Relaxed structures from a DFT study of P on Al's site in YAl3N4 (Cm)

They can include metastable forms and reference structures, such as a clean host or a free molecule. Learned potentials proposed many of the starting structures, and made any amorphous part.

A periodic cell (Al26N36PY9, charge -1, atomic moments summing to 0.6 μB), relaxed in r2SCAN:
72
Lattice="0 -9.8123 0 9.1326 0 5.0285 -8.6343 -4.9061 5.0669" pbc="T T T"
Y 0.14 -9.807 0.151
N -0.012 -8.043 1.356
N 0.097 -4.891 1.373
N -0.006 -1.75 1.384
Al 1.727 -8.16 2.033
Al 1.734 -1.614 2.046
Al 1.815 -4.898 2.094
Al -1.425 -8.153 2.488
Al -1.37 -4.894 2.499
Al -1.435 -1.672 2.5
Al 4.522 -6.544 2.556
N 4.885 -8.502 3.314
N 4.906 -1.489 3.336
N -1.24 -9.82 3.444
N 4.738 -4.739 3.392
N -1.281 -6.528 3.509
N -1.317 -3.275 3.563
N 1.26 -8.186 3.93
N -4.689 -6.518 3.949
N 7.154 -6.54 3.942
N 1.294 -1.631 3.947
N -4.642 -9.813 3.956
N 1.239 -4.892 3.96
N -4.68 -3.294 3.964
N 7.368 -0.013 4.058
Al 6.306 -4.87 4.45
Al -5.541 -11.452 4.478
Al 0.391 -9.816 4.457
Al -5.525 -8.17 4.466
Al 6.418 -8.243 4.503
Al 0.379 -6.556 4.483
Al -5.644 -4.908 4.468
Al 0.373 -3.252 4.503
Al 6.457 -1.605 4.517
Y 3.275 -8.189 4.877
Y 3.306 -1.654 4.929
Y 3.213 -4.97 4.972
Y -2.722 -9.83 5.064
Y -2.777 -6.426 5.103
Y -2.813 -13.166 5.211
N 3.33 -9.842 6.299
N -2.552 -8.123 6.326
N 3.363 -6.614 6.344
N -6.388 -4.89 6.254
N 3.369 -3.27 6.311
N -2.627 -11.464 6.447
N -5.872 -11.444 6.503
N 0.067 -9.819 6.5
N 5.986 -8.193 6.513
N -5.837 -8.138 6.521
N 0.199 -6.604 6.5
N 6.015 -4.906 6.503
N 0.167 -3.208 6.513
N 5.98 -1.646 6.507
N -2.158 -4.939 6.617
Al -0.884 -11.455 7.138
Al 5.008 -9.817 7.111
Al -0.848 -8.159 7.106
Al 5.031 -6.552 7.112
Al 5.029 -3.289 7.128
Al -0.48 -4.916 7.296
Al 1.876 -9.825 7.441
Al -4.03 -8.1 7.439
Al 1.915 -6.604 7.448
P -3.615 -4.983 7.395
Al 1.909 -3.233 7.438
N 1.872 -4.915 8.345
N 2.007 -11.442 8.458
N 2.019 -8.214 8.463
N -1.402 -8.167 8.986
Y 0.474 -11.396 10.055
Y 0.513 -8.2 10.066

A periodic cell (Al26N36PY9, charge +1, atomic moments summing to 0.7 μB), relaxed in r2SCAN:
72
Lattice="0 -9.8123 0 9.1326 0 5.0285 -8.6343 -4.9061 5.0669" pbc="T T T"
N 0.048 -8.095 1.342
N 0.049 -1.723 1.343
N 0.13 -4.909 1.358
Al 1.768 -8.172 2.044
Al 1.77 -1.643 2.044
Al 1.83 -4.908 2.104
Al -1.385 -8.166 2.465
Al -1.35 -4.908 2.468
Al -1.385 -1.651 2.465
N -1.219 -9.815 3.429
N 4.857 -8.359 3.397
N 4.682 -4.909 3.429
N 4.86 -1.457 3.396
N -1.267 -6.54 3.486
N -1.266 -3.276 3.486
N 1.29 -8.181 3.939
N -4.649 -6.531 3.949
N 1.293 -1.633 3.939
N -4.646 -9.813 3.962
N 1.252 -4.907 3.962
N -4.648 -3.284 3.951
Al -5.598 -4.908 4.408
Al -5.53 -11.457 4.468
Al 0.396 -9.814 4.455
Al -5.53 -8.171 4.467
Al 6.451 -8.214 4.544
Al 0.38 -6.555 4.469
Al 6.295 -4.908 4.471
Al 0.38 -3.26 4.468
Al 6.453 -1.602 4.544
Y -2.708 -9.815 5.032
Y 3.246 -8.197 4.974
Y 3.25 -1.622 4.973
Y -2.75 -6.493 5.086
Y 3.169 -4.91 5.057
Y -2.749 -3.324 5.085
Y -8.46 -4.91 5.153
N 3.327 -9.816 6.337
N 3.363 -6.591 6.337
N -6.226 -4.907 6.269
N 3.363 -3.228 6.338
N -2.587 -11.473 6.374
N -2.587 -8.156 6.374
N -5.817 -11.467 6.547
N 0.073 -9.813 6.508
N -5.816 -8.162 6.548
N 5.999 -8.188 6.502
N 0.11 -6.567 6.498
N 6.012 -4.907 6.496
N 0.109 -3.248 6.497
N 5.998 -1.629 6.5
N -2.441 -4.908 6.594
Al -0.877 -11.452 7.126
Al 5.026 -9.815 7.124
Al -0.876 -8.176 7.127
Al 5.051 -6.547 7.115
Al 5.051 -3.268 7.115
Al -0.658 -4.907 7.242
Al 1.876 -6.58 7.448
Al 1.875 -3.237 7.449
Al -4.055 -11.446 7.471
Al 1.863 -9.815 7.469
Al -4.054 -8.184 7.471
P -3.726 -4.908 7.595
N 1.946 -4.908 8.341
N 2.001 -11.445 8.468
N 2.002 -8.185 8.467
N -1.467 -11.449 9
N -1.466 -8.179 9.001
N -1.279 -4.907 9.093
Y 0.479 -11.42 10.063
Y 0.481 -8.21 10.062

A periodic cell (Al26N36PY9, charge +2), relaxed in r2SCAN:
72
Lattice="0 -9.8123 0 9.1326 0 5.0285 -8.6343 -4.9061 5.0669" pbc="T T T"
Y 0.019 -6.545 0.01
Y 0.021 -0.01 0.019
N 0.17 -8.191 1.358
N 0.15 -4.908 1.352
N 0.17 -1.627 1.36
Al 1.886 -4.907 2.036
Al 1.885 -8.181 2.077
Al 1.885 -1.633 2.077
Al -1.344 -8.199 2.433
Al -1.383 -4.907 2.397
Al -1.345 -1.615 2.433
N -1.223 -9.813 3.44
N 4.728 -8.18 3.428
N -1.248 -6.542 3.402
N 4.704 -4.907 3.425
N -1.248 -3.272 3.402
N 4.731 -1.633 3.427
N 1.302 -4.906 3.908
N -4.63 -9.812 3.959
N 1.28 -8.167 3.967
N -4.596 -6.545 3.982
N 7.199 -6.525 3.982
N -4.599 -3.267 3.981
N 7.2 -3.288 3.982
N 1.28 -1.645 3.967
Al 0.413 -6.52 4.247
Al 0.413 -3.293 4.246
Al -5.511 -11.446 4.472
Al 0.382 -9.813 4.481
Al -5.51 -8.179 4.473
Al 6.308 -8.125 4.466
Al -5.48 -4.908 4.515
Al 6.301 -4.907 4.48
Al 6.31 -1.689 4.466
Y 3.209 -4.91 5.049
Y -2.711 -9.813 5.056
Y -8.614 -8.173 5.075
Y 3.217 -8.174 5.055
Y -2.678 -6.53 5.066
Y -2.68 -3.283 5.063
Y 3.219 -1.643 5.054
N -2.563 -11.47 6.396
N 3.346 -9.815 6.381
N -2.562 -8.158 6.396
N 3.326 -6.536 6.408
N 3.323 -3.283 6.407
N -5.806 -11.452 6.514
N 0.088 -9.814 6.535
N -5.806 -8.174 6.515
N 6.031 -8.192 6.465
N -5.74 -4.907 6.542
N -2.379 -4.906 6.515
N 5.995 -4.905 6.493
N 6.029 -1.622 6.467
N -0.029 -6.334 6.774
N -0.03 -3.481 6.777
Al 5.052 -9.813 7.12
Al 5.051 -6.54 7.131
Al 5.048 -3.272 7.131
Al -0.907 -11.445 7.213
Al -0.906 -8.182 7.214
P -0.911 -4.907 7.237
Al -4.053 -11.445 7.506
Al 1.876 -9.813 7.505
Al -4.053 -8.181 7.506
Al 1.905 -6.501 7.582
Al -4.024 -4.906 7.562
Al 1.904 -3.314 7.583
N 1.996 -11.456 8.482
N 1.997 -8.171 8.481
N 2.056 -4.908 8.577
N -1.374 -4.907 8.886

A periodic cell (Al26N36PY9), relaxed in r2SCAN:
72
Lattice="0 -9.8123 0 9.1326 0 5.0285 -8.6343 -4.9061 5.0669" pbc="T T T"
N 0.018 -8.217 1.252
N 0.018 -1.599 1.252
N 0.122 -4.91 1.38
Al 1.765 -8.257 1.981
Al 1.767 -1.557 1.981
Al 1.858 -4.907 2.061
Al -1.385 -4.908 2.449
Al -1.375 -8.174 2.468
Al -1.375 -1.64 2.469
Al 5.437 -9.813 3.051
N 4.733 -4.908 3.386
N -1.256 -9.813 3.453
N 4.777 -8.096 3.486
N -1.268 -6.527 3.477
N -1.268 -3.288 3.475
N 4.779 -1.719 3.486
N 1.227 -8.186 3.873
N 1.324 -4.907 3.913
N 1.23 -1.627 3.874
N -4.672 -9.813 3.966
N -4.634 -6.519 4.011
N -4.635 -3.294 4.011
Al 0.359 -9.814 4.425
N 6.695 -9.814 4.449
Al 0.403 -6.53 4.362
Al 0.404 -3.285 4.358
Al -5.522 -11.464 4.476
Al -5.518 -8.162 4.476
Al -5.596 -4.908 4.536
Al 6.334 -4.907 4.459
Al 6.266 -8.041 4.728
Al 6.265 -1.774 4.729
Y -2.743 -9.812 5.042
Y 3.159 -8.183 4.959
Y 3.247 -4.906 5.025
Y 3.163 -1.631 4.96
Y -8.579 -11.432 5.068
Y -8.577 -8.2 5.069
Y -2.719 -6.458 5.14
Y -2.721 -3.354 5.139
N 3.353 -9.813 6.319
N 3.392 -6.566 6.337
N 3.389 -3.247 6.34
N -2.552 -11.479 6.38
N -2.55 -8.148 6.381
N 0.196 -6.474 6.387
N -6.038 -4.907 6.372
N 0.192 -3.346 6.385
N -5.852 -11.462 6.495
N 0.101 -9.814 6.51
N -5.851 -8.164 6.494
N 6 -4.906 6.501
N -2.087 -4.906 6.602
N 5.977 -8.109 6.66
N 5.976 -1.705 6.661
Al 5.039 -9.812 7.126
P -0.482 -4.907 7.061
Al -0.871 -11.444 7.163
Al -0.869 -8.182 7.163
Al 5.04 -6.523 7.189
Al 5.038 -3.29 7.188
Al -4.061 -11.459 7.494
Al 1.901 -9.812 7.467
Al -4.06 -8.168 7.495
Al 1.964 -6.532 7.479
Al 1.961 -3.284 7.481
N 2.009 -11.458 8.436
N 2.011 -8.168 8.437
N 2.042 -4.907 8.423
N -1.393 -11.443 9.045
N -1.391 -8.182 9.046
Y 0.293 -4.906 9.864

A periodic cell (Al26N36PY9, charge -2), relaxed in r2SCAN:
72
Lattice="0 -9.8123 0 9.1326 0 5.0285 -8.6343 -4.9061 5.0669" pbc="T T T"
N 0.112 -8.266 1.204
N 0.124 -1.593 1.205
N 0.17 -4.913 1.307
Al 1.829 -8.225 1.981
Al 1.876 -4.91 2.042
Al 1.843 -1.59 1.967
Al -1.315 -8.183 2.416
Al -1.302 -4.907 2.428
Al -1.3 -1.625 2.421
Al 4.469 -9.801 2.596
N -1.235 -9.811 3.417
N -1.181 -6.541 3.409
N 4.697 -4.881 3.417
N -1.192 -3.271 3.413
N 4.564 -8.094 3.51
N 4.547 -1.683 3.525
N 1.258 -1.577 3.745
N 1.263 -8.227 3.777
N 1.342 -4.913 3.879
N -4.598 -9.806 3.984
N -4.537 -6.518 4.037
N 7.174 -6.467 4.005
N -4.53 -3.275 4.042
N 6.726 -9.779 4.308
Al 0.389 -9.818 4.381
Al 0.456 -6.585 4.394
Al 0.468 -3.229 4.362
Al -5.473 -11.452 4.493
Al -5.472 -8.158 4.484
Al -5.495 -4.9 4.489
Al 6.32 -4.852 4.453
Al 6.169 -8.034 4.579
Al 6.145 -1.705 4.594
Y 2.981 -11.484 5.127
Y -2.673 -9.81 5.077
Y 3.027 -8.138 5.109
Y -2.58 -6.476 5.137
Y 3.227 -4.892 5.07
Y -2.593 -3.331 5.148
N 0.52 -12.717 6.204
N 0.417 -6.92 6.26
N -2.579 -11.47 6.411
N 3.366 -9.81 6.382
N -2.558 -8.143 6.414
N 3.449 -6.509 6.417
N 3.487 -3.285 6.427
N -5.825 -11.452 6.481
N 0.096 -9.853 6.526
N -5.815 -8.168 6.478
N -5.774 -4.902 6.487
N 6.079 -4.883 6.522
N 6.018 -8.122 6.598
N 6.035 -1.65 6.586
N -2.58 -4.942 6.667
Al -0.814 -11.602 7.133
Al 5.072 -9.797 7.137
Al -0.778 -8.177 7.076
Al 5.115 -6.508 7.187
Al 5.139 -3.271 7.193
Al 1.877 -6.543 7.431
Al 1.923 -3.266 7.438
Al -4.086 -11.436 7.514
Al 1.874 -9.819 7.505
Al -4.079 -8.153 7.513
P -1.299 -4.519 7.74
N 2.059 -11.456 8.493
N 2.056 -8.171 8.485
N 2.064 -4.903 8.46
N -1.449 -8.108 9.006
Y 0.322 -4.944 9.84
Y 0.507 -8.197 10.041
Y 0.507 -11.46 10.052

A periodic cell (Al26N36PY9, charge -4), relaxed in r2SCAN:
72
Lattice="0 -9.8123 0 9.1326 0 5.0285 -8.6343 -4.9061 5.0669" pbc="T T T"
N 0.017 -8.254 1.176
N 0.139 -5.023 1.22
N 0.072 -1.562 1.168
N 2.618 -9.835 1.574
Al 1.705 -8.256 1.997
Al 1.82 -4.982 2.007
Al 1.726 -1.604 2.013
Al -1.387 -8.222 2.396
Al -1.276 -5.02 2.427
Al -1.302 -1.616 2.399
Al 4.431 -6.48 2.504
Al 4.509 -3.211 2.519
Al 4.344 -9.761 2.552
N -1.225 -3.332 3.296
N -1.214 -6.635 3.443
N -1.268 -9.839 3.452
N 4.547 -8.09 3.514
N 4.549 -4.841 3.522
N 4.527 -1.609 3.527
N 1.229 -8.292 3.838
N 1.228 -5.05 3.786
N 1.133 -1.665 3.811
N -4.627 -13.017 3.925
N -4.653 -9.805 3.983
N 7.002 -6.472 4.01
N 7.14 -3.254 4.023
N -4.384 -6.656 4.114
N 6.852 -9.793 4.221
Al 0.427 -3.377 4.34
Al 0.336 -9.874 4.407
Al 0.43 -6.675 4.395
Al -5.471 -11.431 4.546
Al -5.476 -8.144 4.519
Al 6.153 -8.163 4.556
Al 6.183 -4.864 4.571
Al 6.166 -1.606 4.574
Al -5.161 -4.956 4.8
Y -2.761 -9.542 5.04
Y 9.108 -3.301 5.015
Y -2.621 -12.901 5.082
Y 3.056 -8.18 5.115
Y 2.957 -1.77 5.139
Y 3.014 -4.896 5.173
Y -2.281 -6.265 5.404
N -3.523 -4.716 6.016
N 1.35 -3.392 6.096
N 3.834 -3.306 6.313
N -2.804 -11.196 6.398
N 3.336 -9.871 6.378
N 0.374 -6.893 6.351
N 3.465 -6.563 6.443
N -5.886 -11.497 6.508
N -5.879 -8.194 6.513
N 6.093 -11.424 6.605
N 0.066 -9.867 6.602
N 5.969 -8.181 6.592
N -2.558 -8.036 6.554
N 6.14 -4.985 6.573
P -0.285 -3.607 6.682
Al 5.054 -9.847 7.133
Al -1.146 -11.278 7.225
Al -0.799 -8.181 7.189
Al 5.361 -3.289 7.194
Al 5.131 -6.563 7.266
Al 1.955 -6.577 7.518
Al 1.907 -9.867 7.555
Al 2.555 -3.37 7.658
N 2.111 -11.495 8.507
N 2.038 -8.215 8.522
N 2.282 -5.005 8.586
Y 0.34 -4.912 9.717
Y 0.426 -11.519 9.917

A periodic cell (Al26N36PY9, charge -3, atomic moments summing to 0.6 μB), relaxed in r2SCAN:
72
Lattice="0 -9.8123 0 9.1326 0 5.0285 -8.6343 -4.9061 5.0669" pbc="T T T"
N 0.032 -8.243 1.218
N 0.142 -5.016 1.233
N 0.08 -1.601 1.202
N 2.605 -9.84 1.56
Al 1.718 -8.249 2.023
Al 1.828 -4.982 2.01
Al 1.74 -1.624 2.024
Al -1.391 -8.225 2.407
Al -1.287 -5.021 2.425
Al -1.316 -1.622 2.4
Al 4.333 -9.757 2.523
Al 4.447 -6.489 2.511
Al 4.513 -3.211 2.519
N -1.236 -3.334 3.304
N -1.217 -6.634 3.44
N -1.263 -9.849 3.454
N 4.579 -8.11 3.503
N 4.55 -4.845 3.529
N 4.556 -1.584 3.515
N 1.23 -5.053 3.79
N 1.152 -1.679 3.828
N -4.66 -13.01 3.903
N 1.246 -8.295 3.865
N -4.649 -9.808 3.987
N 7.008 -6.461 4.039
N 7.136 -3.249 4.013
N -4.396 -6.656 4.099
N 6.958 -9.776 4.181
Al 0.425 -3.392 4.282
Al 0.344 -9.88 4.414
Al 0.423 -6.68 4.402
Al 6.182 -8.167 4.549
Al -5.478 -8.146 4.514
Al 6.205 -1.586 4.539
Al -5.485 -11.417 4.552
Al 6.181 -4.853 4.58
Al -5.167 -4.963 4.786
Y -2.678 -12.891 5.043
Y -2.754 -9.568 5.048
Y 3.092 -8.191 5.111
Y 2.991 -1.768 5.12
Y 3.012 -4.901 5.166
Y -2.32 -6.289 5.373
N -3.531 -4.713 5.99
N 1.27 -3.374 6.12
N 3.798 -3.309 6.313
N -2.768 -11.222 6.414
N 3.331 -9.883 6.382
N 0.333 -6.859 6.358
N 3.451 -6.566 6.437
N -5.872 -11.498 6.515
N -5.869 -8.195 6.52
N -2.57 -8.049 6.544
N 6.089 -11.417 6.573
N 0.058 -9.87 6.605
N 5.97 -8.193 6.576
N 6.128 -4.975 6.571
P -0.31 -3.574 6.645
Al 5.047 -9.85 7.137
Al -0.815 -8.17 7.188
Al 5.344 -3.284 7.164
Al -1.152 -11.238 7.285
Al 5.122 -6.567 7.253
Al 1.936 -6.581 7.51
Al 1.896 -9.865 7.553
Al 2.577 -3.346 7.696
N 2.094 -11.487 8.518
N 2.034 -8.213 8.515
N 2.264 -4.996 8.561
Y 0.421 -4.928 9.817
Y 0.428 -11.521 9.949
Y 0.469 -8.219 10.074

A periodic cell (Al26N36PY9, charge -1, atomic moments summing to 0.6 μB), relaxed in r2SCAN:
72
Lattice="0 -9.8123 0 9.1326 0 5.0285 -8.6343 -4.9061 5.0669" pbc="T T T"
N 0.121 -8.235 1.231
N 0.121 -1.58 1.227
N 0.168 -4.901 1.312
Al 1.839 -8.203 1.996
Al 1.84 -1.595 1.988
Al 1.876 -4.9 2.05
Al -1.315 -8.17 2.429
Al -1.308 -4.9 2.425
Al -1.309 -1.622 2.432
Al 4.442 -9.814 2.6
N -1.243 -9.8 3.421
N -1.192 -6.529 3.415
N 4.721 -4.903 3.398
N -1.198 -3.266 3.417
N 4.583 -8.116 3.51
N 4.562 -1.692 3.522
N 1.266 -8.206 3.796
N 1.256 -1.571 3.774
N 1.341 -4.896 3.896
N -4.602 -9.803 3.983
N -4.538 -6.516 4.03
N -4.539 -3.277 4.032
N 6.769 -9.808 4.255
Al 0.388 -9.799 4.38
Al 0.451 -6.563 4.403
Al 6.337 -4.894 4.429
Al 0.456 -3.222 4.385
Al -5.476 -11.451 4.488
Al -5.477 -8.155 4.485
Al -5.502 -4.899 4.481
Al 6.163 -8.055 4.6
Al 6.149 -1.738 4.602
Y 3.003 -11.481 5.122
Y -2.684 -9.816 5.078
Y 3.042 -8.134 5.107
Y -2.591 -6.482 5.125
Y 3.247 -4.894 5.053
Y -2.605 -3.34 5.122
N 0.443 -12.713 6.249
N 0.367 -6.859 6.284
N -2.547 -11.495 6.405
N 3.372 -9.806 6.379
N -2.56 -8.139 6.407
N 3.437 -6.504 6.416
N 3.459 -3.292 6.423
N -5.814 -11.449 6.486
N 0.117 -9.802 6.507
N -5.816 -8.163 6.483
N -5.782 -4.899 6.494
N 6.076 -4.896 6.496
N 6.022 -8.134 6.578
N 6.03 -1.655 6.578
N -2.595 -4.922 6.68
Al -0.771 -11.473 7.079
Al 5.069 -9.805 7.142
Al -0.789 -8.159 7.082
Al 5.108 -6.51 7.178
Al 5.122 -3.278 7.181
Al 1.875 -6.534 7.436
Al 1.9 -3.256 7.441
Al -4.068 -11.452 7.506
Al 1.895 -9.803 7.511
Al -4.077 -8.164 7.508
P -1.287 -4.772 7.704
N 2.055 -11.445 8.49
N 2.053 -8.159 8.483
N 2.039 -4.896 8.468
N -1.436 -11.452 9.013
N -1.442 -8.137 9.003
Y 0.36 -4.911 9.906
Y 0.516 -8.177 10.049
Y 0.52 -11.444 10.056

A periodic cell (Al26N36PY9, charge +1, atomic moments summing to 0.7 μB), relaxed in r2SCAN:
72
Lattice="0 -9.8123 0 9.1326 0 5.0285 -8.6343 -4.9061 5.0669" pbc="T T T"
N 0.027 -8.184 1.3
N 0.027 -1.632 1.301
N 0.123 -4.909 1.393
Al 1.775 -8.237 2.006
Al 1.776 -1.575 2.006
Al 1.86 -4.906 2.07
Al -1.387 -8.176 2.48
Al -1.39 -4.908 2.455
Al -1.387 -1.641 2.481
Al 5.444 -9.811 3.006
N 4.732 -4.906 3.395
N -1.258 -9.815 3.459
N 4.811 -8.119 3.48
N -1.284 -6.532 3.487
N -1.284 -3.286 3.487
N 4.812 -1.692 3.48
N 1.233 -8.18 3.905
N 1.305 -4.907 3.921
N 1.234 -1.633 3.906
N -4.67 -9.812 3.969
N -4.66 -6.522 3.984
N -4.661 -3.291 3.985
N 6.877 -9.813 4.283
Al 0.395 -6.528 4.35
Al 0.396 -3.288 4.349
Al 0.357 -9.813 4.441
Al -5.53 -11.457 4.476
Al -5.529 -8.168 4.477
Al -5.607 -4.907 4.515
Al 6.327 -4.907 4.473
Al 6.315 -8.045 4.687
Al 6.315 -1.768 4.688
Y 3.185 -8.187 4.961
Y 3.233 -4.909 5.023
Y 3.186 -1.629 4.962
Y -8.583 -11.427 5.078
Y -2.743 -9.812 5.052
Y -8.582 -8.203 5.079
Y -2.761 -6.48 5.114
Y -2.763 -3.332 5.115
N 3.347 -9.814 6.324
N 3.379 -6.568 6.334
N -6.086 -4.906 6.347
N 3.378 -3.249 6.335
N -2.552 -11.483 6.383
N -2.553 -8.142 6.385
N 0.17 -6.424 6.448
N 0.171 -3.394 6.447
N -5.844 -11.463 6.507
N 0.09 -9.813 6.517
N -5.844 -8.162 6.508
N -2.106 -4.906 6.545
N 6.001 -4.906 6.5
N 5.984 -8.136 6.612
N 5.981 -1.679 6.612
P -0.529 -4.908 6.97
Al 5.026 -9.813 7.137
Al -0.887 -11.423 7.18
Al -0.888 -8.203 7.182
Al 5.038 -6.531 7.162
Al 5.036 -3.284 7.162
Al -4.055 -11.459 7.501
Al 1.892 -9.813 7.466
Al -4.055 -8.165 7.503
Al 1.973 -6.537 7.496
Al 1.972 -3.279 7.497
N 1.999 -11.455 8.441
N 2 -8.173 8.441
N 1.997 -4.908 8.42
N -1.391 -11.429 9.046
N -1.39 -8.196 9.048
Y 0.408 -4.907 9.997

A periodic cell (Al26N36PY9, charge +2), relaxed in r2SCAN:
72
Lattice="0 -9.8123 0 9.1326 0 5.0285 -8.6343 -4.9061 5.0669" pbc="T T T"
N 0.169 -8.143 1.303
N 0.153 -4.89 1.302
N 0.169 -1.637 1.301
Al 1.845 -8.207 2.039
Al 1.845 -1.572 2.039
Al 1.831 -4.889 2.099
Al -1.291 -8.098 2.408
Al -1.323 -4.89 2.414
Al -1.289 -1.68 2.408
N -1.099 -9.795 3.392
N -1.186 -6.514 3.432
N 4.701 -4.889 3.421
N -1.184 -3.264 3.433
N 4.665 -8.158 3.477
N 4.666 -1.62 3.474
N 1.124 -11.208 3.987
N -4.728 -9.796 3.954
N 1.121 -8.38 3.989
N -4.609 -6.493 3.969
N 1.297 -4.891 3.977
N -4.61 -3.286 3.971
P 0.262 -9.796 4.395
Al 6.32 -8.148 4.423
Al 6.325 -4.89 4.403
Al 6.32 -1.628 4.424
Al 0.355 -6.509 4.506
Al -5.521 -4.891 4.463
Al 0.358 -3.272 4.505
Al -5.475 -11.54 4.619
Al -5.473 -8.053 4.619
Y 3.124 -11.405 5.049
Y -2.69 -9.789 5.02
Y 3.126 -8.186 5.047
Y -2.696 -6.492 5.038
Y -2.702 -3.288 5.045
Y 3.253 -4.896 5.06
N -0.234 -9.795 6.006
N -2.668 -11.445 6.349
N 3.544 -9.798 6.347
N -2.665 -8.145 6.349
N 3.379 -6.565 6.372
N -2.568 -4.892 6.429
N 3.378 -3.219 6.372
N 6.115 -8.145 6.506
N 0.109 -6.544 6.495
N -5.813 -4.889 6.52
N 6.035 -4.887 6.473
N 0.109 -3.236 6.493
N 6.117 -1.636 6.507
N -5.839 -11.46 6.592
N -5.837 -8.13 6.593
Al -0.93 -11.444 7.022
Al 5.236 -9.797 7.035
Al -0.929 -8.145 7.026
Al 5.086 -6.531 7.116
Al -0.861 -4.889 7.146
Al 5.083 -3.248 7.117
Al -4.076 -11.439 7.537
Al -4.073 -8.152 7.535
Al 1.913 -6.54 7.5
Al -4.044 -4.888 7.541
Al 1.911 -3.239 7.499
Al 2.694 -9.797 7.935
N 2.107 -11.455 8.533
N 2.11 -8.139 8.532
N 2 -4.889 8.455
N -1.422 -11.416 8.908
N -1.425 -8.171 8.912
N -1.435 -14.7 9.001
Y 0.497 -11.418 10.025
Y 0.498 -8.177 10.022
Y 0.489 -14.701 10.066

A periodic cell (Al26N36PY9), relaxed in r2SCAN:
72
Lattice="0 -9.8123 0 9.1326 0 5.0285 -8.6343 -4.9061 5.0669" pbc="T T T"
Y -0.038 -9.811 0.053
N 0.177 -8.133 1.338
N 0.128 -4.906 1.283
N 0.179 -1.679 1.337
N 2.751 -6.597 1.616
N 2.754 -3.215 1.617
Al 1.818 -8.229 2.149
Al 1.797 -4.905 2.112
Al 1.819 -1.582 2.147
Al -1.362 -8.086 2.342
Al -1.359 -1.726 2.343
Al -1.336 -4.906 2.418
N -1.832 -9.812 2.897
N -1.204 -6.536 3.429
N 4.702 -4.905 3.426
N -1.204 -3.277 3.429
N 4.646 -8.172 3.463
N 4.647 -1.636 3.462
N 1.145 -11.288 4.041
N 1.15 -8.333 4.043
N -4.629 -6.51 3.989
N 1.239 -4.905 3.974
N -4.629 -3.301 3.989
N -4.849 -9.811 4.361
Al 6.319 -8.107 4.365
Al 6.324 -4.905 4.397
Al 6.319 -1.701 4.366
Al 0.356 -6.56 4.505
Al -5.542 -4.906 4.5
Al 0.356 -3.252 4.504
Al -5.488 -11.554 4.737
Al -5.489 -8.071 4.736
Y -2.639 -9.812 4.967
P 1.01 -9.812 4.988
Y -2.711 -6.498 5.036
Y 3.198 -4.908 5.018
Y -2.711 -3.314 5.036
Y 3.247 -11.335 5.202
Y 3.248 -8.294 5.205
N -0.287 -9.811 6.065
N -2.684 -11.471 6.34
N -2.683 -8.154 6.339
N 6.127 -7.96 6.289
N 6.131 -1.853 6.289
N 3.343 -6.534 6.384
N -2.58 -4.906 6.442
N 3.344 -3.283 6.385
N 0.09 -6.561 6.506
N 6.03 -4.906 6.476
N 0.09 -3.249 6.506
N 3.952 -9.817 6.562
N -5.841 -4.905 6.564
Al 5.725 -9.813 6.882
Al -0.948 -11.449 7.019
Al -0.948 -8.173 7.02
Al 5.072 -6.517 7.084
Al 5.073 -3.294 7.084
Al -0.867 -4.905 7.158
Al -4.099 -11.454 7.53
Al -4.097 -8.169 7.53
Al 1.902 -6.552 7.529
Al -4.071 -4.904 7.545
Al 1.902 -3.263 7.528
Al 2.92 -9.813 8.039
N 2.144 -11.469 8.538
N 2.142 -8.16 8.538
N 1.961 -4.907 8.513
N -1.401 -11.402 8.874
N -1.403 -8.217 8.873
N -1.442 -4.903 9.004
Y 0.512 -11.444 10.007
Y 0.509 -8.18 10.007

A periodic cell (Al26N36PY9, charge -1, atomic moments summing to 0.6 μB), relaxed in r2SCAN:
72
Lattice="0 -9.8123 0 9.1326 0 5.0285 -8.6343 -4.9061 5.0669" pbc="T T T"
N 0.182 -8.089 1.242
N 0.154 -1.715 1.224
N 0.144 -4.89 1.305
Al 1.866 -1.655 1.949
Al 1.887 -8.034 2.01
Al 1.851 -4.872 2.059
Al -1.364 -1.727 2.289
Al -1.276 -8.109 2.362
Al -1.346 -4.9 2.417
N -1.07 -9.851 3.165
N -1.222 -6.523 3.428
N -1.264 -3.261 3.412
N 4.667 -8.177 3.459
N 4.676 -4.884 3.471
N 4.641 -1.601 3.458
N 1.472 -7.737 3.767
N 1.194 -1.683 3.789
N 1.246 -4.777 3.937
N -4.495 -9.802 4.012
N 7.191 -9.797 3.993
N -4.553 -6.509 4.004
N -4.568 -3.279 3.98
N 7.061 -3.198 4.048
N 7.078 -6.578 4.054
P 0.195 -10.186 4.291
Al 0.411 -6.439 4.418
Al -5.419 -11.434 4.528
Al -5.405 -8.161 4.543
Al 6.264 -8.189 4.523
Al -5.473 -4.894 4.487
Al 6.263 -4.896 4.521
Al 0.319 -3.259 4.466
Al 6.252 -1.588 4.51
Y 3.093 -11.449 5.037
Y -2.49 -9.825 5.005
Y 3.107 -8.224 5.036
Y 3.155 -4.958 5.036
Y -8.602 -14.701 5.053
Y -2.676 -13.05 5.105
Y -2.644 -6.535 5.101
N -2.57 -11.385 6.442
N 3.34 -9.873 6.431
N -2.546 -8.221 6.414
N 3.392 -6.587 6.389
N -2.566 -4.889 6.444
N 3.366 -3.284 6.351
N -5.742 -11.369 6.476
N -5.763 -8.161 6.533
N -5.832 -4.878 6.495
N 6.013 -4.907 6.527
N 5.991 -1.629 6.51
N 0.102 -13.036 6.56
N 6.04 -8.197 6.552
N 0.108 -6.535 6.579
Al 5.057 -3.278 7.133
Al 5.053 -9.813 7.152
Al 5.081 -6.555 7.151
Al -0.861 -4.89 7.195
Al -0.905 -11.378 7.283
Al -0.904 -8.191 7.298
Al -4.056 -11.416 7.545
N 0.096 -9.782 7.45
Al -4.031 -8.176 7.543
Al 1.94 -6.555 7.532
Al -4.083 -4.883 7.526
Al 1.935 -3.265 7.527
Al 1.946 -9.817 7.663
N 2.154 -11.504 8.547
N 2.05 -4.907 8.482
N 2.176 -8.133 8.556
Y 0.481 -8.235 9.932
Y 0.487 -11.383 9.958
